Relaxed structures: Fm-3m TbAs(100) on Pnma Nb2C(201)

8 cells of TbAs(100) on 3 of Nb2C(201), with [03-1] along [010]; the film is strained by +4.7% and −3.6% in the plane and +0.2% along its normal. The learned potential PET-MAD placed the film on the substrate, for up to three pairs of terminations. DFT then relaxed up to 6 Å on each side of the interface, with the rest of the substrate held and the rest of the film rigid, and the same atoms of each slab alone.

The interface (32 As, 48 C, 96 Nb and 32 Tb atoms), relaxed in r2SCAN+rVV10:
208
Lattice="-9.2636 0 0 -3.0879 -14.7813 0 0 0 38.4" pbc="T T F"
Nb -11.581 -11.63 7.148
Nb -8.493 -11.63 7.148
Nb -5.405 -11.63 7.148
Nb -8.497 -4.44 7.068
Nb -5.409 -4.44 7.068
Nb -2.321 -4.44 7.068
C -10.039 -5.944 7.255
C -6.951 -5.944 7.255
C -3.863 -5.944 7.255
C -8.492 -9.602 7.43
C -5.404 -9.602 7.43
C -2.316 -9.602 7.43
Nb -11.584 -14.52 7.606
Nb -8.496 -14.52 7.606
Nb -5.408 -14.52 7.606
Nb -8.492 -7.397 7.638
Nb -5.405 -7.397 7.638
Nb -2.317 -7.397 7.638
Nb -6.949 -2.24 8.659
Nb -3.862 -2.24 8.659
Nb -0.774 -2.24 8.659
Nb -10.034 -9.713 8.847
Nb -6.946 -9.713 8.847
Nb -3.859 -9.713 8.847
C -6.951 -0.015 9.042
C -3.863 -0.015 9.042
C -0.775 -0.015 9.042
C -8.495 -3.764 9.064
C -5.407 -3.764 9.064
C -2.319 -3.764 9.064
Nb -10.038 -12.623 9.438
Nb -6.95 -12.623 9.438
Nb -3.862 -12.623 9.438
Nb -10.038 -5.245 9.437
Nb -6.95 -5.245 9.437
Nb -3.862 -5.245 9.437
Nb -8.495 -0.266 10.542
Nb -5.407 -0.266 10.542
Nb -2.319 -0.266 10.542
Nb -8.492 -7.659 10.601
Nb -5.404 -7.659 10.601
Nb -2.316 -7.659 10.601
C -11.581 -12.863 10.97
C -8.493 -12.863 10.97
C -5.405 -12.863 10.97
C -10.037 -9.137 10.996
C -6.949 -9.137 10.996
C -3.861 -9.137 10.996
Nb -8.491 -3.166 11.2
Nb -5.403 -3.166 11.2
Nb -2.315 -3.166 11.2
Nb -8.493 -10.646 11.332
Nb -5.405 -10.646 11.332
Nb -2.317 -10.646 11.332
Nb -10.036 -5.576 12.363
Nb -6.948 -5.576 12.363
Nb -3.86 -5.576 12.363
Nb -10.036 -13.073 12.48
Nb -6.948 -13.073 12.48
Nb -3.86 -13.073 12.48
C -8.492 -7.07 12.722
C -5.404 -7.07 12.722
C -2.316 -7.07 12.722
C -6.948 -3.363 12.732
C -3.86 -3.363 12.732
C -0.772 -3.363 12.732
Nb -10.036 -8.562 13.09
Nb -6.948 -8.562 13.09
Nb -3.86 -8.562 13.09
Nb -6.948 -1.194 13.116
Nb -3.86 -1.194 13.116
Nb -0.772 -1.194 13.116
Nb -8.492 -10.998 14.278
Nb -5.404 -10.998 14.278
Nb -2.316 -10.998 14.278
Nb -8.492 -3.584 14.252
Nb -5.404 -3.584 14.252
Nb -2.316 -3.584 14.252
C -10.036 -12.489 14.647
C -6.948 -12.489 14.647
C -3.86 -12.489 14.647
C -8.492 -1.415 14.636
C -5.404 -1.415 14.636
C -2.316 -1.415 14.636
Nb -8.492 -6.487 14.888
Nb -5.404 -6.487 14.888
Nb -2.316 -6.487 14.888
Nb -11.579 -13.984 15.005
Nb -8.492 -13.984 15.005
Nb -5.404 -13.984 15.005
Nb -10.056 -8.918 16.027
Nb -6.963 -8.909 16.036
Nb -3.87 -8.914 16.036
Nb -0.778 -1.654 16.179
Nb -6.952 -1.634 16.181
Nb -3.873 -1.642 16.182
C -8.511 -10.405 16.387
C -5.421 -10.41 16.362
C -2.335 -10.404 16.392
C -10.025 -6.68 16.395
C -6.93 -6.678 16.396
C -3.848 -6.684 16.401
Nb -6.97 -11.892 16.732
Nb -3.872 -11.89 16.734
Nb -10.06 -11.887 16.786
Nb -9.982 -4.507 16.856
Nb -6.888 -4.508 16.866
Nb -3.816 -4.505 16.862
Nb -5.461 -14.368 17.866
Nb -11.604 -14.343 17.942
Nb -8.551 -14.31 17.938
Nb -8.458 -6.929 17.882
Nb -5.372 -6.931 17.913
Nb -2.278 -6.921 17.916
C -6.98 -1.051 18.306
C -0.793 -1.048 18.295
C -8.399 -4.762 18.391
C -5.321 -4.77 18.408
C -2.249 -4.763 18.4
C -3.895 -1.029 18.365
Nb -8.67 -9.786 18.542
Nb -5.448 -9.827 18.501
Nb -2.413 -9.859 18.579
Nb -5.408 -2.552 18.786
Nb -2.332 -2.559 18.843
Nb -8.497 -2.553 18.87
Nb -6.991 -12.168 19.588
Nb -3.883 -12.237 19.59
C -7.059 -10.048 19.774
Nb -9.903 -5.028 19.84
C -5.46 -13.599 19.869
Nb -6.845 -5.193 19.872
Nb -3.793 -5.063 19.884
Nb -10.162 -12.108 19.965
C -11.642 -13.707 20.14
C -8.552 -13.488 20.144
C -3.994 -10.072 20.054
C -10.146 -9.829 20.101
Nb -7.139 -8.061 20.284
Nb -3.968 -8.004 20.306
Nb -10.32 -7.801 20.339
Nb -6.915 -0.309 20.312
Nb -0.914 -0.346 20.347
Nb -3.946 -0.21 20.398
As -0.821 -2.846 21.304
As -8.46 -6.27 21.957
As -4.691 -4.505 22.398
Tb -7.351 -3.275 22.369
Tb -4.043 -10.738 22.483
As -5.267 -14.022 22.63
As -6.756 -9.915 22.564
As -5.857 -0.785 22.642
Tb -7.954 -12.794 22.697
As -10.589 -11.733 22.685
Tb -9.434 -9.234 22.744
As -2.876 -8.105 22.671
Tb -3.236 -2.016 22.715
Tb -11.666 -14.233 22.816
Tb -5.693 -7.138 22.845
Tb -1.976 -5.453 22.752
As -7.254 -3.541 25.377
Tb -5.242 -13.734 25.536
As -4.087 -10.93 25.493
Tb -6.774 -10.009 25.541
As -1.793 -5.366 25.547
Tb -4.542 -4.461 25.514
As -11.805 -14.651 25.592
As -7.928 -12.781 25.557
Tb -10.634 -11.818 25.572
As -9.491 -9.049 25.576
Tb -2.95 -8.166 25.581
As -5.671 -7.21 25.611
Tb -8.375 -6.298 25.588
As -3.331 -1.742 25.558
Tb -6.016 -0.777 25.558
Tb -0.639 -2.62 25.656
As -5.262 -13.707 28.427
As -10.666 -11.86 28.427
As -6.806 -10.012 28.427
As -2.946 -8.164 28.427
As -8.35 -6.317 28.427
As -4.49 -4.469 28.427
As -0.63 -2.621 28.427
As -6.034 -0.774 28.427
Tb -11.822 -14.627 28.458
Tb -7.963 -12.779 28.458
Tb -4.103 -10.932 28.458
Tb -9.507 -9.084 28.458
Tb -5.647 -7.236 28.458
Tb -1.787 -5.389 28.458
Tb -7.191 -3.541 28.458
Tb -3.331 -1.693 28.458
Tb -5.264 -13.702 31.241
Tb -10.668 -11.855 31.241
Tb -6.808 -10.007 31.241
Tb -2.948 -8.159 31.241
Tb -8.352 -6.312 31.241
Tb -4.492 -4.464 31.241
Tb -0.632 -2.616 31.241
Tb -6.036 -0.769 31.241
As -11.823 -14.627 31.388
As -7.963 -12.779 31.388
As -4.103 -10.931 31.388
As -9.507 -9.084 31.388
As -5.647 -7.236 31.388
As -1.788 -5.388 31.388
As -7.191 -3.541 31.388
As -3.331 -1.693 31.388

The strained slab of Fm-3m TbAs(100) alone (32 As and 32 Tb atoms), relaxed in r2SCAN+rVV10:
64
Lattice="-9.2636 0 0 -3.0879 -14.7813 0 0 0 22.4" pbc="T T F"
As -5.277 -13.725 6.805
As -10.679 -11.878 6.806
As -6.82 -10.029 6.806
As -2.96 -8.182 6.805
As -8.364 -6.334 6.806
As -4.505 -4.488 6.806
As -0.645 -2.639 6.806
As -6.048 -0.792 6.805
Tb -11.84 -14.649 6.958
Tb -7.979 -12.801 6.958
Tb -4.12 -10.953 6.958
Tb -9.524 -9.105 6.959
Tb -5.666 -7.261 6.958
Tb -1.806 -5.41 6.958
Tb -7.207 -3.563 6.959
Tb -3.348 -1.715 6.958
Tb -5.277 -13.726 9.732
Tb -10.68 -11.88 9.733
Tb -6.82 -10.032 9.734
Tb -2.961 -8.185 9.732
Tb -8.364 -6.335 9.733
Tb -4.505 -4.49 9.732
Tb -0.646 -2.641 9.732
Tb -6.048 -0.794 9.732
As -11.838 -14.651 9.776
As -7.978 -12.804 9.776
As -4.119 -10.957 9.776
As -9.523 -9.11 9.776
As -5.663 -7.262 9.776
As -1.803 -5.413 9.776
As -7.206 -3.566 9.776
As -3.346 -1.718 9.776
As -5.277 -13.731 12.634
As -10.68 -11.884 12.634
As -6.82 -10.036 12.634
As -2.961 -8.188 12.634
As -8.364 -6.341 12.634
As -4.505 -4.493 12.634
As -0.645 -2.645 12.634
As -6.048 -0.798 12.634
Tb -11.837 -14.651 12.666
Tb -7.977 -12.803 12.666
Tb -4.117 -10.956 12.666
Tb -9.521 -9.108 12.666
Tb -5.661 -7.26 12.666
Tb -1.802 -5.412 12.666
Tb -7.205 -3.565 12.666
Tb -3.345 -1.717 12.666
Tb -5.279 -13.726 15.448
Tb -10.682 -11.879 15.448
Tb -6.822 -10.031 15.448
Tb -2.963 -8.183 15.448
Tb -8.366 -6.336 15.448
Tb -4.506 -4.488 15.448
Tb -0.647 -2.64 15.448
Tb -6.051 -0.793 15.448
As -11.838 -14.651 15.595
As -7.978 -12.803 15.595
As -4.118 -10.955 15.595
As -9.522 -9.108 15.595
As -5.662 -7.26 15.595
As -1.802 -5.412 15.595
As -7.206 -3.565 15.595
As -3.346 -1.717 15.595

The interface (32 As, 48 C, 96 Nb and 32 Tb atoms), relaxed in r2SCAN+rVV10:
208
Lattice="-9.2636 0 0 -3.0879 -14.7813 0 0 0 38.4" pbc="T T F"
Nb -10.034 -13.656 7.087
Nb -6.946 -13.656 7.087
Nb -3.858 -13.656 7.087
Nb -10.028 -6.518 7.166
Nb -6.94 -6.518 7.166
Nb -3.852 -6.518 7.166
C -8.49 -0.412 7.168
C -5.402 -0.412 7.168
C -2.314 -0.412 7.168
C -10.042 -11.522 7.386
C -6.954 -11.522 7.386
C -3.866 -11.522 7.386
Nb -6.946 -1.798 7.643
Nb -3.858 -1.798 7.643
Nb -0.77 -1.798 7.643
Nb -10.037 -9.391 7.675
Nb -6.949 -9.391 7.675
Nb -3.861 -9.391 7.675
Nb -8.492 -4.287 8.725
Nb -5.404 -4.287 8.725
Nb -2.317 -4.287 8.725
Nb -11.582 -11.711 8.804
Nb -8.494 -11.711 8.804
Nb -5.406 -11.711 8.804
C -8.492 -9.528 9.107
C -5.404 -9.528 9.107
C -2.316 -9.528 9.107
C -10.036 -5.769 9.146
C -6.948 -5.769 9.146
C -3.86 -5.769 9.146
Nb -11.578 -14.579 9.417
Nb -8.491 -14.579 9.417
Nb -5.403 -14.579 9.417
Nb -8.49 -7.312 9.433
Nb -5.402 -7.312 9.433
Nb -2.314 -7.312 9.433
Nb -6.948 -2.218 10.503
Nb -3.86 -2.218 10.503
Nb -0.772 -2.218 10.503
Nb -10.036 -9.695 10.648
Nb -6.948 -9.695 10.648
Nb -3.86 -9.695 10.648
C -8.493 -3.736 10.841
C -5.405 -3.736 10.841
C -2.317 -3.736 10.841
C -6.948 -0.021 10.928
C -3.861 -0.021 10.928
C -0.773 -0.021 10.928
Nb -10.035 -5.218 11.221
Nb -6.947 -5.218 11.221
Nb -3.859 -5.218 11.221
Nb -10.035 -12.621 11.284
Nb -6.947 -12.621 11.284
Nb -3.86 -12.621 11.284
Nb -8.492 -7.664 12.433
Nb -5.404 -7.664 12.433
Nb -2.316 -7.664 12.433
Nb -8.492 -0.25 12.407
Nb -5.404 -0.25 12.407
Nb -2.316 -0.25 12.407
C -11.579 -12.862 12.791
C -8.492 -12.862 12.791
C -5.404 -12.862 12.791
C -10.036 -9.155 12.801
C -6.948 -9.155 12.801
C -3.86 -9.155 12.801
Nb -8.492 -3.152 13.043
Nb -5.404 -3.152 13.043
Nb -2.316 -3.152 13.043
Nb -8.492 -10.649 13.16
Nb -5.404 -10.649 13.16
Nb -2.316 -10.649 13.16
Nb -10.036 -5.576 14.195
Nb -6.948 -5.576 14.195
Nb -3.86 -5.576 14.195
Nb -10.036 -13.073 14.313
Nb -6.948 -13.073 14.313
Nb -3.86 -13.073 14.313
C -8.492 -7.07 14.554
C -5.404 -7.07 14.554
C -2.316 -7.07 14.554
C -6.948 -3.363 14.565
C -3.86 -3.363 14.565
C -0.772 -3.363 14.565
Nb -10.036 -8.562 14.922
Nb -6.948 -8.562 14.922
Nb -3.86 -8.562 14.922
Nb -6.948 -1.194 14.948
Nb -3.86 -1.194 14.948
Nb -0.772 -1.194 14.948
Nb -8.517 -11.002 16.122
Nb -5.424 -11.017 16.118
Nb -2.323 -11.004 16.116
Nb -8.489 -3.601 16.064
Nb -5.398 -3.59 16.084
Nb -2.328 -3.594 16.074
C -8.478 -1.424 16.438
C -2.344 -1.416 16.444
C -10.046 -12.494 16.503
C -6.971 -12.501 16.49
C -3.874 -12.499 16.463
C -5.409 -1.419 16.468
Nb -8.441 -6.509 16.745
Nb -5.343 -6.489 16.732
Nb -2.286 -6.485 16.749
Nb -11.582 -14.004 16.829
Nb -8.512 -14 16.893
Nb -5.421 -13.994 16.856
Nb -10.046 -8.882 17.906
Nb -6.97 -8.928 17.902
Nb -3.876 -8.925 17.897
Nb -0.789 -1.647 17.902
Nb -6.958 -1.635 17.979
Nb -3.878 -1.604 17.993
C -8.535 -10.403 18.245
C -5.432 -10.421 18.192
C -2.346 -10.417 18.193
C -9.986 -6.657 18.302
C -6.884 -6.695 18.274
C -3.785 -6.685 18.301
Nb -10.077 -11.896 18.625
Nb -7.011 -11.873 18.594
Nb -3.859 -11.946 18.573
Nb -10.03 -4.479 18.587
Nb -6.884 -4.513 18.587
Nb -3.824 -4.512 18.66
Nb -11.604 -14.457 19.693
Nb -5.407 -14.22 19.724
Nb -5.347 -6.927 19.74
Nb -8.407 -6.77 19.795
Nb -2.243 -6.772 19.834
C -0.846 -0.961 19.917
Nb -8.627 -14.367 19.977
C -8.447 -4.653 19.992
C -5.395 -4.791 20.115
C -2.232 -4.572 20.119
C -6.999 -1.153 20.21
C -3.877 -0.846 20.198
Nb -2.5 -9.867 20.252
Nb -8.912 -9.682 20.27
Nb -5.353 -2.584 20.337
Nb -5.457 -10.385 20.378
Nb -8.658 -2.595 20.449
Nb -2.359 -2.423 20.422
As -6.816 -8.366 21.714
As -8.4 -4.873 22.153
Tb -11.811 -12.824 22.429
As -5.259 -12.084 22.518
As -3.042 -6.705 22.511
Tb -5.617 -5.378 22.545
As -9.075 -13.811 22.634
As -10.597 -10.209 22.578
As -0.639 -1.257 22.587
Tb -7.911 -11.28 22.698
Tb -1.787 -4.17 22.745
As -4.364 -2.834 22.729
Tb -3.377 -0.123 22.724
Tb -9.574 -7.565 22.756
Tb -7.059 -1.597 22.814
Tb -4.158 -9.245 22.884
Tb -9.098 -13.926 25.549
As -11.801 -13.04 25.459
Tb -5.223 -12.131 25.514
As -7.929 -11.154 25.546
As -5.651 -5.665 25.488
Tb -0.605 -1.057 25.549
Tb -10.639 -10.282 25.557
As -4.103 -9.353 25.627
Tb -6.795 -8.407 25.637
As -9.477 -7.49 25.563
Tb -2.949 -6.583 25.55
Tb -8.326 -4.729 25.59
As -1.765 -3.841 25.588
Tb -4.455 -2.872 25.597
As -7.159 -1.966 25.603
As -3.289 -0.103 25.575
As -9.099 -13.97 28.434
As -5.239 -12.123 28.434
As -10.643 -10.275 28.434
As -6.783 -8.427 28.434
As -2.923 -6.58 28.434
As -8.327 -4.732 28.434
As -4.467 -2.884 28.434
As -0.608 -1.037 28.434
Tb -11.8 -13.042 28.466
Tb -7.94 -11.195 28.466
Tb -4.08 -9.347 28.466
Tb -9.484 -7.499 28.466
Tb -5.624 -5.652 28.466
Tb -1.764 -3.804 28.466
Tb -7.168 -1.956 28.466
Tb -3.308 -0.109 28.466
Tb -9.101 -13.965 31.248
Tb -5.241 -12.118 31.248
Tb -10.645 -10.27 31.248
Tb -6.785 -8.422 31.248
Tb -2.925 -6.575 31.248
Tb -8.329 -4.727 31.248
Tb -4.469 -2.879 31.248
Tb -0.61 -1.032 31.248
As -11.801 -13.042 31.395
As -7.941 -11.194 31.395
As -4.081 -9.347 31.395
As -9.485 -7.499 31.395
As -5.625 -5.652 31.395
As -1.765 -3.804 31.395
As -7.169 -1.956 31.395
As -3.309 -0.109 31.395

The interface (32 As, 48 C, 96 Nb and 32 Tb atoms), relaxed in r2SCAN+rVV10:
208
Lattice="-9.2636 0 0 -3.0879 -14.7813 0 0 0 40.32" pbc="T T F"
Nb -11.571 -11.384 7.336
Nb -8.483 -11.384 7.336
Nb -5.395 -11.384 7.336
Nb -10.032 -13.734 8.457
Nb -6.944 -13.734 8.457
Nb -3.856 -13.734 8.457
C -8.489 -0.5 8.642
C -5.401 -0.5 8.642
C -2.313 -0.5 8.642
C -10.029 -11.548 8.768
C -6.941 -11.548 8.768
C -3.853 -11.548 8.768
Nb -10.03 -9.426 9.101
Nb -6.943 -9.426 9.101
Nb -3.855 -9.426 9.101
Nb -6.945 -1.84 9.126
Nb -3.857 -1.84 9.126
Nb -0.77 -1.84 9.126
Nb -11.573 -11.715 10.254
Nb -8.485 -11.715 10.254
Nb -5.397 -11.715 10.254
Nb -8.491 -4.326 10.285
Nb -5.403 -4.326 10.285
Nb -2.315 -4.326 10.285
C -10.033 -5.81 10.486
C -6.945 -5.81 10.486
C -3.857 -5.81 10.486
C -8.488 -9.519 10.572
C -5.4 -9.519 10.572
C -2.312 -9.519 10.572
Nb -8.487 -7.254 10.847
Nb -5.399 -7.254 10.847
Nb -2.311 -7.254 10.847
Nb -11.579 -14.595 10.875
Nb -8.491 -14.595 10.875
Nb -5.403 -14.595 10.875
Nb -6.947 -2.225 11.986
Nb -3.859 -2.225 11.986
Nb -0.771 -2.225 11.986
Nb -10.031 -9.689 12.094
Nb -6.943 -9.689 12.094
Nb -3.856 -9.689 12.094
C -8.491 -3.749 12.347
C -5.403 -3.749 12.347
C -2.315 -3.749 12.347
C -6.949 -0.021 12.381
C -3.861 -0.021 12.381
C -0.773 -0.021 12.381
Nb -10.036 -12.628 12.747
Nb -6.948 -12.628 12.747
Nb -3.86 -12.628 12.747
Nb -10.032 -5.236 12.724
Nb -6.944 -5.236 12.724
Nb -3.856 -5.236 12.724
Nb -8.492 -7.664 13.888
Nb -5.404 -7.664 13.888
Nb -2.316 -7.664 13.888
Nb -8.492 -0.25 13.862
Nb -5.404 -0.25 13.862
Nb -2.316 -0.25 13.862
C -11.579 -12.862 14.246
C -8.492 -12.862 14.246
C -5.404 -12.862 14.246
C -10.036 -9.155 14.257
C -6.948 -9.155 14.257
C -3.86 -9.155 14.257
Nb -8.492 -3.152 14.498
Nb -5.404 -3.152 14.498
Nb -2.316 -3.152 14.498
Nb -8.492 -10.649 14.615
Nb -5.404 -10.649 14.615
Nb -2.316 -10.649 14.615
Nb -10.036 -5.576 15.651
Nb -6.948 -5.576 15.651
Nb -3.86 -5.576 15.651
Nb -10.036 -13.073 15.768
Nb -6.948 -13.073 15.768
Nb -3.86 -13.073 15.768
C -8.492 -7.07 16.009
C -5.404 -7.07 16.009
C -2.316 -7.07 16.009
C -6.948 -3.363 16.02
C -3.86 -3.363 16.02
C -0.772 -3.363 16.02
Nb -10.036 -8.562 16.378
Nb -6.948 -8.562 16.378
Nb -3.86 -8.562 16.378
Nb -6.948 -1.194 16.404
Nb -3.86 -1.194 16.404
Nb -0.772 -1.194 16.404
Nb -8.485 -3.589 17.518
Nb -5.409 -3.569 17.526
Nb -2.32 -3.588 17.516
Nb -8.495 -11.002 17.587
Nb -5.407 -10.995 17.566
Nb -2.301 -10.997 17.616
C -8.479 -1.417 17.903
C -5.422 -1.405 17.923
C -2.328 -1.418 17.913
C -10.027 -12.495 17.987
C -6.948 -12.475 17.98
C -3.853 -12.482 17.955
Nb -8.481 -6.525 18.164
Nb -5.395 -6.496 18.154
Nb -2.293 -6.524 18.159
Nb -11.581 -13.991 18.334
Nb -5.4 -13.985 18.29
Nb -8.48 -13.987 18.366
Nb -6.95 -8.978 19.397
Nb -3.847 -8.944 19.356
Nb -3.894 -1.622 19.423
Nb -0.762 -1.644 19.389
Nb -10.039 -8.976 19.456
Nb -6.971 -1.601 19.463
C -3.832 -6.685 19.623
C -10.035 -6.714 19.664
C -6.919 -6.712 19.662
C -8.491 -10.427 19.838
C -5.392 -10.376 19.758
C -2.316 -10.411 19.911
Nb -10.023 -4.526 20.017
Nb -6.937 -4.505 20.029
Nb -3.849 -4.523 20.003
Nb -10.026 -11.9 20.094
Nb -6.912 -11.866 20.089
Nb -3.866 -11.886 20.055
Nb -5.444 -14.377 21.077
Nb -8.477 -6.92 21.123
Nb -5.356 -6.9 21.112
Nb -2.316 -6.862 21.15
Nb -11.651 -14.445 21.337
Nb -8.601 -14.337 21.481
C -8.458 -4.763 21.503
C -5.378 -4.73 21.521
C -2.327 -4.684 21.483
C -0.861 -1.044 21.5
C -3.889 -0.928 21.647
C -6.999 -1.07 21.731
Nb -5.392 -2.521 21.836
Nb -2.385 -2.494 21.904
Nb -8.603 -2.552 21.999
Tb -3.002 -9.682 22.319
As -5.007 -12.162 22.526
As -6.82 -8.249 22.838
Nb -10.065 -5.073 22.925
Nb -6.892 -5.333 22.951
Nb -3.824 -4.876 23.008
Tb -7.566 -11.067 23.922
As -2.436 -6.892 23.986
Tb -6.103 -14.661 24.118
As -8.689 -13.638 24.178
Tb -11.311 -12.682 24.187
As -10.182 -10.161 24.191
As -4.106 -2.6 24.201
As -0.127 -0.458 24.251
Tb -6.795 -1.452 24.418
Tb -9.051 -7.613 24.456
As -8.233 -4.02 24.529
Tb -5.072 -7.142 24.78
Tb -1.391 -2.877 24.827
As -7.53 -10.975 27.002
As -5.978 -14.656 27.112
As -11.417 -12.758 27.14
As -3.78 -9.111 27.065
Tb -8.665 -13.717 27.164
Tb -10.308 -10.067 27.151
Tb -2.505 -6.349 27.229
As -5.238 -5.521 27.203
Tb -4.856 -11.862 27.312
As -9.098 -7.302 27.253
Tb -7.921 -4.532 27.267
Tb -4.133 -2.708 27.272
As -6.753 -1.701 27.276
Tb -0.151 -0.661 27.273
Tb -6.462 -8.307 27.436
As -1.406 -3.603 27.412
Tb -6.014 -14.674 30.145
As -8.717 -13.754 30.114
Tb -11.417 -12.826 30.145
As -4.857 -11.907 30.114
Tb -7.558 -10.979 30.145
As -10.261 -10.059 30.114
Tb -3.698 -9.131 30.145
As -6.401 -8.211 30.114
Tb -9.101 -7.283 30.145
As -2.541 -6.364 30.114
Tb -5.242 -5.436 30.145
As -7.945 -4.516 30.114
Tb -1.382 -3.588 30.145
As -4.085 -2.668 30.114
Tb -6.786 -1.74 30.145
As -0.225 -0.821 30.114
Tb -8.719 -13.749 32.928
Tb -4.859 -11.902 32.928
Tb -10.263 -10.054 32.928
Tb -6.403 -8.206 32.928
Tb -2.543 -6.359 32.928
Tb -7.947 -4.511 32.928
Tb -4.087 -2.663 32.928
Tb -0.227 -0.816 32.928
As -6.014 -14.674 33.075
As -11.418 -12.826 33.075
As -7.558 -10.978 33.075
As -3.698 -9.131 33.075
As -9.102 -7.283 33.075
As -5.242 -5.435 33.075
As -1.383 -3.588 33.075
As -6.786 -1.74 33.075
